Relaxed structures from a DFT study of interstitial H near the interface of pseudomorphic Si0.5Ge0.5 on Si(001)

They can include metastable forms and reference structures, such as a clean host or a free molecule. Learned potentials proposed many of the starting structures, and made any amorphous part.

A periodic cell (Ge120HSi360, charge -1), relaxed in HSE06:
481
Lattice="12.174 12.174 0 -12.174 12.174 0 0 0 33.1968" pbc="T T T"
Si -0.583 1.819 0.674
Ge -1.83 5.473 0.666
Ge 1.834 6.67 0.716
Si -6.709 7.969 0.689
Si 5.463 7.969 0.688
Ge -3.058 9.165 0.703
Ge 9.115 9.164 0.702
Ge 0.629 10.312 0.701
Si -7.906 11.574 0.728
Si 4.268 11.575 0.726
Ge -4.266 12.772 0.691
Ge 7.907 12.772 0.69
Si -0.583 13.993 0.675
Si -9.13 15.196 0.733
Si 3.044 15.196 0.732
Si -5.503 16.442 0.671
Si 6.672 16.441 0.67
Ge -1.831 17.646 0.668
Ge 1.833 18.844 0.716
Ge 0.627 22.485 0.701
Ge -1.178 3.629 2.099
Si 2.412 4.816 2.112
Ge -6.101 6.112 2.052
Ge 6.072 6.113 2.051
Ge -2.388 7.319 2.13
Si 1.228 8.497 2.125
Si -7.281 9.766 2.096
Si 4.893 9.767 2.095
Si -3.697 10.964 2.127
Si 8.477 10.964 2.126
Ge -12.15 12.196 2.112
Ge 0.025 12.196 2.112
Si -8.522 13.382 2.112
Si 3.652 13.382 2.111
Ge -4.927 14.629 2.108
Ge 7.247 14.628 2.108
Ge -1.178 15.803 2.099
Si 2.413 16.989 2.112
Ge -2.389 19.493 2.13
Si 1.228 20.67 2.125
Si 0.626 4.259 3.521
Ge 4.228 5.476 3.499
Ge -4.277 6.732 3.527
Si -0.537 7.88 3.52
Ge -9.118 9.152 3.509
Ge 3.057 9.153 3.509
Si -5.494 10.366 3.511
Si 6.679 10.366 3.511
Ge -1.858 11.558 3.509
Ge 10.315 11.558 3.509
Si -10.311 12.79 3.515
Si 1.864 12.791 3.515
Si -6.733 13.965 3.518
Si 5.442 13.965 3.518
Ge -3.049 15.218 3.522
Ge 9.125 15.218 3.522
Si 0.626 16.433 3.521
Ge 4.228 17.65 3.499
Ge -4.278 18.907 3.527
Si -0.537 20.054 3.519
Ge 1.221 2.429 4.944
Si 0.024 6.065 4.887
Si 3.645 7.307 4.9
Si -4.891 8.566 4.895
Si 7.282 8.567 4.895
Ge -1.182 9.701 4.907
Si -9.708 11.008 4.904
Si 2.466 11.008 4.904
Si -6.096 12.173 4.899
Si 6.078 12.173 4.899
Ge 1.222 14.603 4.944
Ge -7.315 15.793 4.943
Ge 4.86 15.793 4.944
Si 0.024 18.239 4.887
Si 3.645 19.481 4.9
Ge -1.182 21.875 4.907
Ge -3.68 4.875 4.966
Ge -2.453 13.387 4.993
Ge 9.721 13.387 4.994
Ge -3.68 17.049 4.966
Ge -1.78 5.478 6.348
Ge 1.842 6.662 6.313
Ge -6.702 7.905 6.29
Ge 5.471 7.906 6.29
Ge -3.055 9.091 6.323
Ge 0.644 10.424 6.335
Si -7.91 11.6 6.276
Si 4.265 11.6 6.277
Si -4.331 12.792 6.328
Si 7.843 12.792 6.329
Ge -1.78 17.653 6.348
Ge 1.843 18.836 6.313
Ge -3.056 21.265 6.323
Ge 0.643 22.598 6.335
Si -0.601 1.817 6.377
Si 3.034 3.057 6.367
Si -0.6 13.991 6.376
Si 3.035 15.231 6.367
Si -5.492 16.393 6.355
Si 6.683 16.393 6.355
Si -1.184 3.626 7.726
Si 2.462 4.851 7.748
Ge 1.201 8.526 7.737
Ge -7.325 9.781 7.699
Ge 4.849 9.781 7.7
Ge -3.626 10.99 7.722
Ge 8.547 10.99 7.724
Ge -8.519 13.39 7.745
Ge 3.656 13.391 7.746
Si -4.916 14.589 7.716
Si 7.258 14.589 7.718
Si -1.183 15.801 7.725
Si 2.463 17.025 7.748
Ge 1.2 20.7 7.737
Si 0.005 0.042 7.787
Si -2.457 7.279 7.758
Si 0.007 12.217 7.786
Ge -6.095 18.226 7.753
Ge 6.081 18.226 7.753
Si -2.458 19.454 7.758
Si -4.254 6.694 9.125
Si -1.794 11.551 9.14
Si 10.379 11.55 9.142
Si -6.692 14.041 9.147
Si 5.482 14.041 9.149
Ge -3.048 15.189 9.076
Ge 9.126 15.189 9.079
Si -4.255 18.869 9.124
Ge 0.628 4.239 9.159
Si 4.242 5.443 9.153
Ge -0.65 7.904 9.182
Ge -9.141 9.155 9.18
Ge 3.033 9.154 9.181
Ge -5.476 10.372 9.151
Ge 6.697 10.372 9.153
Si -10.357 12.796 9.162
Si 1.818 12.797 9.163
Ge 0.628 16.413 9.159
Si 4.244 17.616 9.152
Ge -0.651 20.079 9.182
Ge -3.661 4.87 10.519
Si -9.775 11.002 10.536
Si 2.4 11.002 10.537
Si -7.344 15.814 10.537
Si 4.831 15.815 10.538
Ge -3.662 17.044 10.516
Si 1.264 2.415 10.574
Si 0.034 6.078 10.564
Ge 3.658 7.263 10.583
Ge -4.861 8.499 10.565
Ge 7.312 8.499 10.566
Si -1.261 9.757 10.552
Ge -6.068 12.24 10.578
Ge 6.107 12.24 10.581
Ge -2.438 13.357 10.552
Ge 9.735 13.357 10.554
Si 1.266 14.591 10.575
Si 0.034 18.252 10.562
Ge 3.66 19.438 10.58
Si -1.263 21.93 10.555
Ge -1.804 5.493 11.948
Ge 0.583 10.366 11.937
Ge -1.806 17.669 11.945
Ge 0.583 22.541 11.938
Ge -0.572 1.807 11.974
Si 3.05 3.048 11.96
Si 1.82 6.635 11.97
Si -6.683 7.884 11.97
Si 5.489 7.883 11.971
Si -3.05 9.19 11.957
Si 9.122 9.188 11.961
Ge -7.963 11.606 11.953
Ge 4.212 11.606 11.956
Si -4.239 12.795 12.012
Si 7.935 12.795 12.016
Ge -0.571 13.98 11.973
Si 3.051 15.224 11.962
Ge -5.51 16.394 11.955
Ge 6.665 16.394 11.958
Si 1.822 18.809 11.966
Ge 1.217 8.485 13.341
Ge -7.289 9.729 13.34
Ge 4.887 9.727 13.343
Ge 1.219 20.657 13.337
Ge -1.219 3.655 13.415
Si 2.431 4.844 13.364
Ge 6.056 6.075 13.414
Ge -2.483 7.347 13.363
Si -3.614 10.983 13.358
Si 8.559 10.982 13.362
Si -0.017 12.153 13.39
Si 12.154 12.153 13.392
Si -8.53 13.435 13.356
Si 3.646 13.436 13.357
Si -4.842 14.598 13.38
Si 7.331 14.598 13.383
Ge -1.219 15.831 13.409
Si 2.433 17.023 13.364
Ge 6.055 18.252 13.415
Ge -2.484 19.518 13.365
Ge -10.35 12.793 14.749
Ge 1.827 12.789 14.749
Si 0.636 4.274 14.766
Si 4.208 5.446 14.793
Si -4.266 6.668 14.789
Ge -0.634 7.948 14.807
Ge 3.062 9.076 14.797
Ge -5.44 10.38 14.772
Ge 6.733 10.378 14.776
Si -1.819 11.558 14.76
Si 10.353 11.559 14.764
Ge -6.695 14.007 14.779
Ge 5.478 14.007 14.783
Si -3.076 15.238 14.782
Si 9.097 15.239 14.786
Si 0.634 16.451 14.759
Si 4.209 17.625 14.797
Si -4.269 18.838 14.793
Ge -0.63 20.123 14.802
Ge 3.061 21.251 14.795
Ge 1.212 2.466 16.202
Si -3.663 4.871 16.165
Ge 0.008 6.069 16.2
Si 3.652 7.241 16.194
Ge -4.861 8.495 16.195
Ge 7.322 8.493 16.199
Si -1.232 9.788 16.193
Ge -9.735 10.951 16.206
Ge 2.445 10.95 16.21
Si -6.092 12.179 16.199
Si 6.084 12.179 16.201
Ge -2.45 13.392 16.163
Ge 9.71 13.39 16.169
Ge 1.215 14.645 16.19
Si -7.312 15.845 16.181
Si 4.866 15.851 16.182
Si -3.66 17.039 16.169
Ge 0.01 18.244 16.195
Si 3.653 19.423 16.2
Si -1.231 21.957 16.188
Si -5.484 16.443 17.539
Si 6.698 16.443 17.538
Si -0.631 1.831 17.587
Si -1.858 5.454 17.563
Si 1.847 6.697 17.589
Si -6.722 7.893 17.572
Si 5.451 7.884 17.56
Si -3.02 9.14 17.575
Si 0.579 10.352 17.577
Si -7.888 11.572 17.581
Si 4.291 11.569 17.589
Si -4.287 12.774 17.569
Si 7.878 12.774 17.583
Si -0.619 14.003 17.581
Si -9.099 15.232 17.577
Si 3.072 15.233 17.567
Si -1.854 17.629 17.564
Si 1.845 18.872 17.589
Si -3.014 21.327 17.576
Si 0.574 22.532 17.576
Si -1.243 3.65 18.944
Si 2.444 4.869 18.943
Si -2.431 7.298 18.92
Si 1.208 8.525 18.93
Si -7.31 9.732 18.926
Si 4.852 9.707 18.92
Si -3.661 10.955 18.93
Si 8.502 10.959 18.943
Si -0.008 12.178 18.937
Si 12.158 12.179 18.941
Si -8.513 13.397 18.932
Si 3.639 13.402 18.925
Si -4.877 14.616 18.912
Si 7.284 14.613 18.922
Si -1.23 15.822 18.934
Si 2.445 17.043 18.939
Si -6.084 18.253 18.926
Si 6.086 18.253 18.922
Si -2.427 19.476 18.913
Si 1.207 20.703 18.925
Si 0.604 4.259 20.284
Si 4.269 5.48 20.298
Si -4.263 6.697 20.28
Si -0.611 7.901 20.287
Si -9.142 9.146 20.286
Si 3.028 9.143 20.292
Si -5.483 10.338 20.288
Si 6.689 10.271 20.261
Si -1.835 11.564 20.289
Si 10.328 11.57 20.296
Si -10.351 12.793 20.283
Si 1.824 12.775 20.289
Si -6.691 14.008 20.29
Si 5.439 14.059 20.265
Si -3.053 15.208 20.287
Si 9.105 15.208 20.295
Si 0.608 16.431 20.285
Si 4.264 17.665 20.297
Si -4.251 18.861 20.279
Si -0.61 20.077 20.287
H 7.682 12.699 20.454
Si 6.354 12.261 21.441
Si 1.221 2.441 21.649
Si -3.655 4.872 21.643
Si 0.002 6.082 21.65
Si 3.655 7.313 21.644
Si -4.868 8.518 21.647
Si -1.213 9.736 21.642
Si -9.746 10.968 21.646
Si -6.087 12.173 21.641
Si -2.439 13.387 21.649
Si 1.22 14.606 21.643
Si -3.648 17.038 21.641
Si 0.004 18.257 21.646
Si 3.648 19.494 21.642
Si -1.221 21.912 21.639
Si 7.301 8.491 21.651
Si 2.477 10.976 21.667
Si 9.717 13.388 21.655
Si -7.296 15.83 21.655
Si 4.851 15.845 21.659
Si 4.39 11.611 22.902
Si -0.611 1.829 22.992
Si 3.047 3.049 23.004
Si -1.828 5.475 23.004
Si 1.83 6.699 23.003
Si -6.697 7.914 23.004
Si 5.473 7.918 23.015
Si -3.039 9.128 23.003
Si 9.126 9.133 23.003
Si 0.625 10.355 22.989
Si -7.915 11.57 23.001
Si -4.263 12.778 23.006
Si -0.608 13.999 23.002
Si 3.039 15.211 23.015
Si -5.471 16.44 23.009
Si 6.696 16.432 23.008
Si -1.824 17.651 23.004
Si 1.828 18.87 23.005
Si 0.602 22.525 23.003
Si 7.944 12.793 23.068
Si 4.865 9.781 24.325
Si 3.671 13.358 24.326
Si -0.003 0.008 24.36
Si -1.214 3.65 24.362
Si 2.437 4.873 24.363
Si -6.087 6.085 24.363
Si 6.084 6.09 24.367
Si -2.43 7.303 24.363
Si 1.222 8.53 24.357
Si -7.304 9.742 24.359
Si 8.524 10.948 24.388
Si -3.649 10.953 24.363
Si 0.006 12.172 24.358
Si -8.522 13.395 24.361
Si -4.867 14.609 24.363
Si 7.304 14.616 24.39
Si -1.216 15.826 24.362
Si 2.433 17.042 24.364
Si -2.435 19.481 24.36
Si 1.215 20.699 24.36
Si -3.037 3.051 25.73
Si 0.608 4.268 25.721
Si 4.261 5.477 25.725
Si -4.258 6.695 25.722
Si -0.603 7.918 25.719
Si -9.131 9.133 25.716
Si 3.06 9.141 25.7
Si -5.478 10.346 25.72
Si 6.683 10.339 25.717
Si -1.821 11.566 25.719
Si 10.354 11.562 25.73
Si -10.35 12.786 25.718
Si 1.843 12.789 25.701
Si -6.695 14.001 25.719
Si 5.464 14 25.716
Si -3.04 15.215 25.723
Si 0.608 16.44 25.724
Si 4.26 17.65 25.721
Si -4.26 18.869 25.723
Si -0.61 20.09 25.723
Si 1.219 2.441 27.077
Si -3.647 4.872 27.088
Si 0.003 6.094 27.083
Si 3.65 7.312 27.068
Si -4.869 8.52 27.079
Si 7.299 8.521 27.079
Si -1.216 9.742 27.081
Si -9.737 10.96 27.074
Si 2.439 10.961 27.062
Si -6.086 12.174 27.076
Si 6.086 12.174 27.07
Si -2.431 13.39 27.082
Si 9.741 13.392 27.084
Si 1.223 14.608 27.071
Si -7.302 15.824 27.081
Si 4.868 15.822 27.08
Si -3.652 17.041 27.081
Si -0.002 18.265 27.083
Si 3.649 19.478 27.074
Si -1.213 21.914 27.088
Si -0.603 1.828 28.439
Si 3.045 3.046 28.438
Si -1.822 5.483 28.445
Si 1.831 6.705 28.438
Si -6.698 7.906 28.431
Si 5.474 7.905 28.432
Si -3.046 9.134 28.44
Si 9.125 9.133 28.439
Si 0.618 10.356 28.428
Si -7.913 11.566 28.434
Si 4.26 11.567 28.429
Si -4.263 12.782 28.437
Si 7.907 12.782 28.434
Si -0.599 14.002 28.435
Si 3.043 15.222 28.438
Si -5.477 16.429 28.442
Si 6.696 16.429 28.439
Si -1.827 17.652 28.442
Si 1.827 18.875 28.44
Si 0.617 22.526 28.438
Si -1.212 3.652 29.8
Si 2.441 4.877 29.795
Si 6.079 6.081 29.795
Si -2.441 7.306 29.8
Si 1.221 8.535 29.793
Si -7.304 9.734 29.784
Si 4.868 9.736 29.781
Si -3.654 10.962 29.8
Si 8.518 10.962 29.798
Si -12.16 12.179 29.798
Si 0.016 12.178 29.794
Si -8.523 13.392 29.795
Si 3.651 13.392 29.791
Si -4.874 14.601 29.804
Si 7.3 14.602 29.802
Si -1.212 15.824 29.798
Si 2.44 17.049 29.797
Si 6.081 18.255 29.794
Si -2.445 19.478 29.797
Si 1.222 20.705 29.798
Si -0.61 7.923 31.143
Si -5.489 10.349 31.149
Si 6.683 10.349 31.147
Si -1.815 11.575 31.144
Si 10.356 11.574 31.144
Si -0.613 20.093 31.142
Si 0.623 4.255 31.154
Si 4.26 5.479 31.169
Si -4.275 6.696 31.155
Si -9.121 9.133 31.156
Si 3.052 9.135 31.153
Si -10.335 12.78 31.169
Si 1.84 12.781 31.167
Si -6.708 14.002 31.164
Si 5.465 14.002 31.162
Si -3.041 15.211 31.154
Si 9.132 15.211 31.153
Si 0.621 16.429 31.154
Si 4.261 17.654 31.168
Si -4.276 18.87 31.155
Si 1.239 2.435 32.529
Si -3.689 4.854 32.499
Si 0.008 6.093 32.481
Si 3.669 7.32 32.517
Si -4.896 8.524 32.509
Si 7.277 8.524 32.507
Si -1.217 9.749 32.494
Si -9.698 10.958 32.526
Si 2.476 10.959 32.525
Si -6.118 12.164 32.511
Si 6.055 12.164 32.509
Si -2.405 13.395 32.514
Si 9.769 13.396 32.514
Si 1.239 14.609 32.529
Si -7.329 15.821 32.535
Si 4.846 15.821 32.534
Si -3.69 17.028 32.499
Si 0.006 18.266 32.482
Si 3.671 19.493 32.52
Si -1.219 21.921 32.493
